Relaxed structures from a DFT study of Ge on Al's site at the antiphase boundary on (110) in RhAl (Pm-3m)

They can include metastable forms and reference structures, such as a clean host or a free molecule. Learned potentials proposed many of the starting structures, and made any amorphous part.

A guest at one site (Al65GeRh66), relaxed in r2SCAN:
132
Lattice="0 8.4251 0 -8.9361 0 0 -1.4894 0.828 23.3657" pbc="T T T"
Rh -8.934 1.663 0.919
Rh -5.955 1.663 0.918
Rh -2.976 1.663 0.918
Al -7.444 3.769 0.922
Al -4.465 3.769 0.922
Al -1.487 3.769 0.922
Rh -8.933 5.875 0.919
Rh -5.955 5.876 0.918
Rh -2.976 5.876 0.919
Al -7.444 7.981 0.922
Al -4.465 7.981 0.922
Al -1.487 7.981 0.922
Al -7.445 1.66 3.032
Al -4.466 1.66 3.031
Al -1.487 1.66 3.032
Rh -8.934 3.766 3.019
Rh -5.955 3.767 3.017
Rh -2.976 3.767 3.018
Al -7.445 5.871 3.033
Al -4.466 5.872 3.032
Al -1.487 5.871 3.033
Rh -8.934 7.978 3.019
Rh -5.956 7.979 3.016
Rh -2.976 7.979 3.017
Rh -8.935 1.656 5.114
Rh -5.956 1.657 5.113
Rh -2.977 1.657 5.113
Al -7.445 3.76 5.144
Al -4.466 3.762 5.142
Al -1.488 3.76 5.144
Rh -8.935 5.865 5.119
Rh -5.956 5.869 5.114
Rh -2.977 5.869 5.114
Al -7.445 7.973 5.14
Al -4.466 7.973 5.136
Al -1.487 7.973 5.14
Rh -8.935 3.743 7.208
Rh -2.978 3.75 7.2
Rh -5.955 3.75 7.2
Rh -8.935 7.963 7.201
Rh -5.954 7.962 7.193
Rh -2.979 7.962 7.193
Al -7.442 1.643 7.268
Al -4.466 1.644 7.268
Al -1.489 1.643 7.268
Al -7.444 5.853 7.27
Al -4.466 5.854 7.27
Al -1.487 5.853 7.271
Rh -8.932 1.575 9.305
Rh -5.953 1.572 9.301
Rh -2.975 1.573 9.301
Rh -8.932 5.791 9.307
Rh -5.954 5.786 9.304
Rh -2.974 5.786 9.304
Al -7.441 3.698 9.388
Al -4.466 3.697 9.386
Al -1.491 3.697 9.388
Al -7.427 7.902 9.362
Al -4.466 7.905 9.379
Al -1.507 7.902 9.362
Ge -8.931 0.469 11.566
Al -5.919 0.467 11.602
Al -3.008 0.467 11.602
Al -8.932 4.683 11.607
Al -5.963 4.679 11.607
Al -2.964 4.679 11.608
Rh -7.459 2.573 11.702
Rh -4.466 2.595 11.693
Rh -1.473 2.573 11.702
Rh -7.46 6.83 11.701
Rh -4.466 6.793 11.693
Rh -1.472 6.83 11.7
Al -5.953 2.516 13.725
Al -2.976 2.516 13.725
Al -5.95 6.73 13.726
Al -2.978 6.73 13.726
Al -8.932 2.534 13.751
Rh -7.44 4.625 13.79
Rh -4.463 4.622 13.795
Rh -1.487 4.625 13.79
Al -8.933 6.712 13.753
Rh -7.45 8.834 13.791
Rh -4.463 8.835 13.796
Rh -1.476 8.834 13.791
Rh -7.441 2.504 15.88
Rh -4.464 2.501 15.88
Rh -1.486 2.504 15.88
Al -8.932 4.611 15.856
Al -5.951 4.611 15.853
Al -2.977 4.611 15.853
Rh -7.44 6.715 15.881
Rh -4.463 6.717 15.881
Rh -1.487 6.715 15.881
Al -8.932 8.824 15.856
Al -5.955 8.824 15.851
Al -2.972 8.824 15.851
Al -8.933 2.499 17.964
Al -5.952 2.499 17.964
Al -2.976 2.499 17.964
Rh -7.443 4.605 17.976
Rh -4.465 4.605 17.977
Rh -1.486 4.605 17.977
Al -8.933 6.712 17.964
Al -5.953 6.712 17.965
Al -2.976 6.712 17.965
Rh -7.443 8.818 17.977
Rh -4.464 8.817 17.977
Rh -1.486 8.818 17.976
Rh -7.444 2.496 20.077
Rh -4.465 2.496 20.077
Rh -1.486 2.496 20.077
Al -8.933 4.602 20.073
Al -5.954 4.602 20.074
Al -2.976 4.602 20.074
Rh -7.444 6.708 20.077
Rh -4.465 6.708 20.077
Rh -1.486 6.708 20.077
Al -8.933 8.815 20.073
Al -5.954 8.815 20.073
Al -2.976 8.815 20.073
Al -8.933 2.493 22.181
Al -5.954 2.493 22.181
Al -2.976 2.493 22.181
Rh -7.444 4.6 22.181
Rh -4.465 4.6 22.181
Rh -1.486 4.599 22.181
Al -8.933 6.706 22.181
Al -5.954 6.706 22.181
Al -2.976 6.706 22.181
Rh -7.444 8.812 22.18
Rh -4.465 8.812 22.181
Rh -1.486 8.812 22.181

A guest at one site (Al65GeRh66), relaxed in r2SCAN:
132
Lattice="0 8.4251 0 -8.9361 0 0 -1.4894 0.828 23.3657" pbc="T T T"
Rh -8.933 1.666 0.919
Rh -5.955 1.666 0.919
Rh -2.976 1.666 0.919
Al -7.444 3.771 0.923
Al -4.465 3.771 0.923
Al -1.487 3.771 0.923
Rh -8.933 5.878 0.919
Rh -5.955 5.878 0.918
Rh -2.976 5.878 0.919
Al -7.444 7.984 0.923
Al -4.465 7.984 0.923
Al -1.487 7.984 0.923
Al -7.444 1.663 3.033
Al -4.466 1.663 3.033
Al -1.487 1.663 3.033
Rh -8.934 3.77 3.018
Rh -5.955 3.771 3.018
Rh -2.976 3.771 3.018
Al -7.445 5.876 3.032
Al -4.466 5.876 3.032
Al -1.487 5.876 3.032
Rh -8.934 7.983 3.018
Rh -5.955 7.983 3.017
Rh -2.976 7.983 3.018
Rh -8.934 1.661 5.115
Rh -5.955 1.661 5.114
Rh -2.977 1.661 5.114
Al -7.445 3.765 5.142
Al -4.466 3.765 5.142
Al -1.487 3.765 5.142
Rh -8.935 5.873 5.114
Rh -5.956 5.874 5.114
Rh -2.978 5.874 5.114
Al -7.445 7.978 5.142
Al -4.466 7.979 5.141
Al -1.488 7.978 5.142
Rh -8.935 3.754 7.199
Rh -5.956 3.754 7.198
Rh -2.977 3.754 7.198
Rh -8.935 7.967 7.198
Rh -5.955 7.968 7.199
Rh -2.978 7.968 7.199
Al -7.444 1.648 7.27
Al -4.465 1.648 7.274
Al -1.487 1.648 7.27
Al -7.442 5.86 7.267
Al -4.465 5.86 7.271
Al -1.489 5.86 7.267
Rh -8.932 1.574 9.302
Rh -5.957 1.579 9.307
Rh -2.971 1.579 9.308
Rh -8.932 5.792 9.295
Rh -5.954 5.787 9.303
Rh -2.974 5.787 9.304
Al -7.444 3.696 9.384
Al -4.466 3.7 9.38
Al -1.489 3.696 9.384
Al -7.439 7.907 9.377
Al -4.466 7.911 9.384
Al -1.494 7.907 9.377
Al -8.932 0.432 11.569
Al -5.952 0.46 11.603
Al -2.976 0.46 11.603
Al -8.932 4.7 11.578
Al -5.951 4.675 11.604
Al -2.977 4.674 11.604
Rh -7.455 2.584 11.713
Rh -4.467 2.585 11.686
Rh -1.479 2.583 11.713
Rh -7.442 6.798 11.696
Rh -4.466 6.797 11.693
Rh -1.49 6.797 11.697
Ge -8.933 2.51 13.706
Al -5.92 2.512 13.725
Al -3.01 2.512 13.724
Al -8.933 6.724 13.723
Al -5.957 6.725 13.723
Al -2.972 6.725 13.723
Rh -7.45 4.603 13.802
Rh -4.463 4.622 13.796
Rh -1.476 4.603 13.802
Rh -7.453 8.845 13.8
Rh -4.463 8.826 13.797
Rh -1.474 8.845 13.8
Rh -7.454 2.498 15.867
Rh -4.464 2.499 15.883
Rh -1.473 2.498 15.867
Al -8.932 4.63 15.876
Al -5.951 4.606 15.855
Al -2.977 4.607 15.855
Rh -7.439 6.712 15.876
Rh -4.464 6.711 15.88
Rh -1.488 6.712 15.876
Al -8.932 8.795 15.878
Al -5.951 8.819 15.855
Al -2.977 8.819 15.855
Al -8.932 2.497 17.967
Al -5.956 2.497 17.963
Al -2.973 2.497 17.963
Rh -7.442 4.601 17.976
Rh -4.464 4.601 17.977
Rh -1.487 4.601 17.976
Al -8.933 6.709 17.967
Al -5.951 6.709 17.965
Al -2.978 6.709 17.965
Rh -7.442 8.816 17.976
Rh -4.465 8.816 17.977
Rh -1.487 8.816 17.976
Rh -7.443 2.495 20.076
Rh -4.465 2.495 20.077
Rh -1.487 2.495 20.076
Al -8.933 4.601 20.075
Al -5.953 4.601 20.075
Al -2.976 4.601 20.075
Rh -7.443 6.707 20.076
Rh -4.465 6.707 20.077
Rh -1.486 6.707 20.076
Al -8.933 8.814 20.075
Al -5.953 8.814 20.076
Al -2.976 8.814 20.076
Al -8.933 2.494 22.181
Al -5.954 2.494 22.181
Al -2.976 2.494 22.181
Rh -7.444 4.601 22.181
Rh -4.465 4.601 22.181
Rh -1.486 4.601 22.181
Al -8.933 6.707 22.181
Al -5.954 6.707 22.182
Al -2.976 6.707 22.182
Rh -7.444 8.813 22.181
Rh -4.465 8.813 22.181
Rh -1.486 8.813 22.181

A guest at one site (Al65GeRh66), relaxed in r2SCAN:
132
Lattice="0 8.4251 0 -8.9361 0 0 -1.4894 0.828 23.3657" pbc="T T T"
Rh -8.933 1.666 0.919
Rh -5.955 1.666 0.919
Rh -2.976 1.666 0.919
Al -7.444 3.772 0.923
Al -4.465 3.772 0.924
Al -1.487 3.772 0.924
Rh -8.933 5.878 0.919
Rh -5.955 5.878 0.919
Rh -2.976 5.878 0.919
Al -7.444 7.984 0.923
Al -4.465 7.984 0.924
Al -1.487 7.984 0.924
Al -7.444 1.664 3.033
Al -4.466 1.664 3.033
Al -1.487 1.664 3.033
Rh -8.934 3.771 3.018
Rh -5.955 3.771 3.018
Rh -2.976 3.771 3.018
Al -7.444 5.876 3.033
Al -4.466 5.876 3.033
Al -1.487 5.876 3.033
Rh -8.934 7.984 3.018
Rh -5.955 7.984 3.018
Rh -2.976 7.984 3.018
Rh -8.934 1.662 5.114
Rh -5.956 1.662 5.114
Rh -2.977 1.662 5.114
Al -7.445 3.767 5.142
Al -4.466 3.767 5.142
Al -1.487 3.766 5.142
Rh -8.934 5.874 5.114
Rh -5.956 5.874 5.113
Rh -2.977 5.874 5.114
Al -7.445 7.979 5.143
Al -4.466 7.979 5.142
Al -1.487 7.979 5.143
Rh -8.935 3.756 7.199
Rh -5.956 3.756 7.198
Rh -2.977 3.756 7.198
Rh -8.934 7.968 7.199
Rh -5.955 7.968 7.197
Rh -2.977 7.968 7.198
Al -7.444 1.648 7.27
Al -4.465 1.649 7.269
Al -1.487 1.648 7.27
Al -7.444 5.861 7.27
Al -4.465 5.861 7.27
Al -1.487 5.861 7.27
Rh -8.932 1.577 9.303
Rh -5.953 1.576 9.301
Rh -2.975 1.576 9.301
Rh -8.931 5.789 9.303
Rh -5.954 5.789 9.303
Rh -2.974 5.789 9.303
Al -7.443 3.698 9.382
Al -4.466 3.698 9.384
Al -1.489 3.698 9.382
Al -7.444 7.911 9.382
Al -4.466 7.911 9.382
Al -1.488 7.911 9.382
Al -8.932 0.461 11.602
Al -5.952 0.462 11.602
Al -2.976 0.462 11.602
Al -8.932 4.674 11.599
Al -5.951 4.675 11.604
Al -2.977 4.675 11.604
Rh -7.441 2.583 11.689
Rh -4.466 2.584 11.691
Rh -1.492 2.583 11.689
Rh -7.441 6.801 11.691
Rh -4.466 6.798 11.69
Rh -1.491 6.801 11.691
Al -8.933 2.54 13.694
Al -5.953 2.512 13.72
Al -2.977 2.512 13.72
Al -8.933 6.697 13.695
Al -5.952 6.723 13.72
Al -2.978 6.723 13.72
Rh -7.438 4.617 13.8
Rh -4.464 4.617 13.797
Rh -1.489 4.617 13.8
Rh -7.455 8.828 13.816
Rh -4.464 8.83 13.79
Rh -1.473 8.829 13.816
Ge -8.932 8.817 15.848
Rh -7.452 2.484 15.883
Rh -4.464 2.501 15.88
Rh -1.475 2.484 15.883
Al -8.932 4.605 15.852
Al -5.956 4.605 15.853
Al -2.973 4.605 15.853
Rh -7.452 6.723 15.883
Rh -4.464 6.707 15.881
Rh -1.475 6.723 15.883
Al -5.92 8.818 15.853
Al -3.008 8.818 15.853
Al -8.933 2.519 17.988
Al -5.952 2.496 17.966
Al -2.978 2.496 17.965
Rh -7.441 4.601 17.974
Rh -4.465 4.601 17.976
Rh -1.489 4.601 17.974
Al -8.933 6.684 17.989
Al -5.951 6.708 17.966
Al -2.978 6.708 17.966
Rh -7.455 8.813 17.961
Rh -4.465 8.814 17.981
Rh -1.475 8.813 17.962
Rh -7.442 2.493 20.076
Rh -4.465 2.493 20.078
Rh -1.488 2.493 20.076
Al -8.933 4.601 20.079
Al -5.952 4.601 20.075
Al -2.978 4.601 20.076
Rh -7.442 6.708 20.077
Rh -4.465 6.708 20.078
Rh -1.488 6.708 20.077
Al -8.933 8.813 20.077
Al -5.956 8.813 20.075
Al -2.974 8.813 20.075
Al -8.933 2.494 22.183
Al -5.954 2.494 22.184
Al -2.977 2.494 22.184
Rh -7.444 4.6 22.18
Rh -4.465 4.6 22.181
Rh -1.487 4.6 22.18
Al -8.933 6.707 22.183
Al -5.953 6.707 22.184
Al -2.977 6.707 22.184
Rh -7.444 8.813 22.181
Rh -4.465 8.813 22.182
Rh -1.487 8.813 22.18

A guest at one site (Al65GeRh66), relaxed in r2SCAN:
132
Lattice="0 8.4251 0 -8.9361 0 0 -1.4894 0.828 23.3657" pbc="T T T"
Rh -8.935 1.665 0.918
Rh -5.953 1.665 0.919
Rh -2.976 1.665 0.919
Al -7.444 3.772 0.929
Al -4.463 3.772 0.925
Al -1.489 3.772 0.925
Rh -8.935 5.88 0.918
Rh -5.953 5.88 0.919
Rh -2.976 5.879 0.919
Al -7.444 7.984 0.927
Al -4.467 7.984 0.924
Al -1.485 7.984 0.924
Al -7.444 1.664 3.035
Al -4.465 1.664 3.036
Al -1.488 1.664 3.036
Rh -8.934 3.771 3.017
Rh -5.955 3.771 3.017
Rh -2.976 3.771 3.018
Al -7.444 5.877 3.035
Al -4.465 5.877 3.036
Al -1.488 5.877 3.036
Rh -8.934 7.984 3.018
Rh -5.955 7.984 3.018
Rh -2.976 7.984 3.018
Rh -8.934 1.662 5.115
Rh -5.956 1.662 5.115
Rh -2.977 1.662 5.115
Al -7.445 3.767 5.144
Al -4.466 3.767 5.144
Al -1.487 3.767 5.144
Rh -8.934 5.875 5.115
Rh -5.956 5.875 5.115
Rh -2.977 5.875 5.115
Al -7.445 7.979 5.144
Al -4.466 7.979 5.144
Al -1.487 7.979 5.144
Rh -8.934 3.756 7.199
Rh -5.956 3.756 7.199
Rh -2.977 3.756 7.2
Rh -8.934 7.969 7.199
Rh -5.956 7.969 7.199
Rh -2.977 7.969 7.199
Al -7.444 1.649 7.271
Al -4.465 1.649 7.272
Al -1.487 1.649 7.272
Al -7.444 5.861 7.271
Al -4.465 5.861 7.271
Al -1.487 5.861 7.272
Rh -8.932 1.576 9.303
Rh -5.953 1.576 9.303
Rh -2.974 1.576 9.303
Rh -8.932 5.789 9.303
Rh -5.953 5.789 9.303
Rh -2.974 5.789 9.303
Al -7.445 3.698 9.386
Al -4.466 3.698 9.385
Al -1.488 3.698 9.386
Al -7.445 7.911 9.386
Al -4.466 7.911 9.385
Al -1.488 7.911 9.386
Al -8.932 0.462 11.606
Al -5.953 0.461 11.606
Al -2.975 0.461 11.606
Al -8.932 4.674 11.606
Al -5.953 4.674 11.606
Al -2.975 4.674 11.606
Rh -7.445 2.585 11.69
Rh -4.466 2.584 11.689
Rh -1.488 2.584 11.691
Rh -7.445 6.797 11.69
Rh -4.466 6.796 11.69
Rh -1.487 6.796 11.69
Al -8.933 2.511 13.72
Al -5.953 2.511 13.72
Al -2.977 2.511 13.72
Al -8.933 6.724 13.721
Al -5.953 6.724 13.72
Al -2.977 6.724 13.72
Rh -7.442 4.616 13.796
Rh -4.464 4.616 13.794
Rh -1.485 4.616 13.796
Rh -7.442 8.829 13.795
Rh -4.464 8.829 13.794
Rh -1.485 8.829 13.795
Al -8.932 4.606 15.845
Al -5.951 4.606 15.849
Al -2.977 4.606 15.849
Al -8.932 8.818 15.847
Al -5.954 8.818 15.849
Al -2.974 8.818 15.849
Rh -7.44 2.496 15.881
Rh -4.464 2.497 15.88
Rh -1.487 2.496 15.881
Rh -7.441 6.712 15.881
Rh -4.464 6.711 15.88
Rh -1.487 6.712 15.881
Al -8.933 2.52 17.936
Al -8.933 6.683 17.936
Al -5.951 2.496 17.96
Al -2.977 2.496 17.96
Rh -7.44 4.601 17.98
Rh -4.465 4.601 17.979
Rh -1.489 4.601 17.98
Al -5.951 6.708 17.96
Al -2.978 6.708 17.959
Rh -7.454 8.813 17.993
Rh -4.465 8.814 17.972
Rh -1.475 8.813 17.993
Rh -7.454 2.479 20.076
Rh -4.465 2.497 20.076
Rh -1.476 2.479 20.076
Al -8.933 4.601 20.073
Al -5.957 4.601 20.073
Al -2.973 4.601 20.073
Rh -7.453 6.721 20.076
Rh -4.465 6.703 20.076
Rh -1.476 6.721 20.076
Ge -8.933 8.813 20.073
Al -5.922 8.813 20.073
Al -3.008 8.813 20.073
Al -8.933 2.518 22.206
Al -5.952 2.494 22.183
Al -2.978 2.494 22.183
Rh -7.441 4.6 22.177
Rh -4.465 4.6 22.179
Rh -1.489 4.6 22.177
Al -8.933 6.682 22.206
Al -5.952 6.706 22.183
Al -2.978 6.706 22.183
Rh -7.454 8.813 22.165
Rh -4.465 8.813 22.185
Rh -1.476 8.813 22.165

A guest at one site (Al65GeRh66), relaxed in r2SCAN:
132
Lattice="0 8.4251 0 -8.9361 0 0 -1.4894 0.828 23.3657" pbc="T T T"
Rh -8.923 1.666 0.902
Rh -5.965 1.666 0.903
Rh -2.976 1.666 0.923
Al -7.444 3.796 0.948
Al -4.463 3.772 0.925
Al -1.489 3.772 0.925
Rh -8.936 5.878 0.915
Rh -5.952 5.878 0.915
Rh -2.976 5.878 0.916
Al -7.444 7.96 0.948
Al -4.463 7.984 0.925
Al -1.489 7.984 0.925
Al -7.444 1.664 3.037
Al -4.467 1.664 3.035
Al -1.486 1.664 3.035
Rh -8.935 3.77 3.017
Rh -5.953 3.77 3.017
Rh -2.976 3.77 3.018
Al -7.445 5.877 3.039
Al -4.463 5.877 3.035
Al -1.489 5.877 3.035
Rh -8.935 7.985 3.017
Rh -5.953 7.985 3.017
Rh -2.976 7.985 3.018
Rh -8.935 1.662 5.114
Rh -5.956 1.662 5.114
Rh -2.977 1.662 5.115
Al -7.445 3.766 5.146
Al -4.465 3.766 5.146
Al -1.488 3.766 5.146
Rh -8.935 5.875 5.114
Rh -5.955 5.875 5.114
Rh -2.977 5.875 5.115
Al -7.445 7.98 5.146
Al -4.465 7.98 5.146
Al -1.488 7.98 5.146
Rh -8.934 3.756 7.2
Rh -5.956 3.756 7.2
Rh -2.977 3.756 7.2
Rh -8.934 7.968 7.2
Rh -5.956 7.968 7.2
Rh -2.977 7.969 7.2
Al -7.444 1.649 7.272
Al -4.465 1.649 7.272
Al -1.487 1.649 7.272
Al -7.444 5.861 7.272
Al -4.465 5.861 7.273
Al -1.487 5.861 7.273
Rh -8.932 1.576 9.303
Rh -5.953 1.576 9.304
Rh -2.974 1.576 9.304
Rh -8.932 5.788 9.304
Rh -5.954 5.788 9.303
Rh -2.975 5.789 9.304
Al -7.445 3.698 9.387
Al -4.466 3.698 9.387
Al -1.488 3.698 9.387
Al -7.445 7.911 9.387
Al -4.466 7.911 9.387
Al -1.488 7.911 9.387
Al -8.932 0.462 11.607
Al -5.953 0.461 11.607
Al -2.975 0.461 11.607
Al -8.932 4.674 11.608
Al -5.953 4.674 11.607
Al -2.975 4.674 11.607
Rh -7.445 2.584 11.691
Rh -4.467 2.584 11.691
Rh -1.487 2.584 11.691
Rh -7.445 6.797 11.691
Rh -4.466 6.796 11.69
Rh -1.487 6.797 11.691
Al -8.933 2.511 13.723
Al -5.954 2.511 13.722
Al -2.976 2.511 13.722
Al -8.933 6.724 13.723
Al -5.954 6.724 13.722
Al -2.976 6.723 13.722
Rh -7.442 4.617 13.795
Rh -4.464 4.616 13.794
Rh -1.485 4.616 13.795
Rh -7.443 8.829 13.795
Rh -4.464 8.829 13.794
Rh -1.485 8.829 13.795
Al -8.932 4.605 15.849
Al -5.952 4.605 15.848
Al -2.976 4.605 15.848
Al -8.932 8.819 15.849
Al -5.952 8.819 15.848
Al -2.976 8.819 15.848
Rh -7.442 2.498 15.88
Rh -4.464 2.498 15.88
Rh -1.485 2.498 15.88
Rh -7.442 6.71 15.881
Rh -4.464 6.71 15.88
Rh -1.485 6.71 15.881
Al -8.933 2.496 17.957
Al -5.955 2.496 17.96
Al -2.974 2.496 17.96
Rh -7.442 4.6 17.977
Rh -4.465 4.6 17.977
Rh -1.488 4.6 17.977
Al -8.932 6.708 17.955
Al -5.951 6.708 17.96
Al -2.977 6.708 17.96
Rh -7.442 8.815 17.977
Rh -4.465 8.815 17.977
Rh -1.487 8.815 17.977
Al -8.933 4.625 20.047
Al -8.933 8.789 20.047
Rh -7.454 2.494 20.092
Rh -4.465 2.494 20.072
Rh -1.476 2.494 20.092
Al -5.952 4.601 20.07
Al -2.978 4.601 20.07
Rh -7.441 6.707 20.08
Rh -4.465 6.707 20.078
Rh -1.489 6.707 20.08
Al -5.952 8.813 20.07
Al -2.978 8.813 20.07
Ge -8.933 2.494 22.18
Al -5.922 2.494 22.18
Al -3.008 2.494 22.18
Rh -7.454 4.585 22.18
Rh -4.465 4.604 22.18
Rh -1.476 4.585 22.18
Al -8.933 6.706 22.18
Al -5.957 6.707 22.18
Al -2.973 6.706 22.18
Rh -7.454 8.828 22.18
Rh -4.465 8.809 22.18
Rh -1.476 8.828 22.18
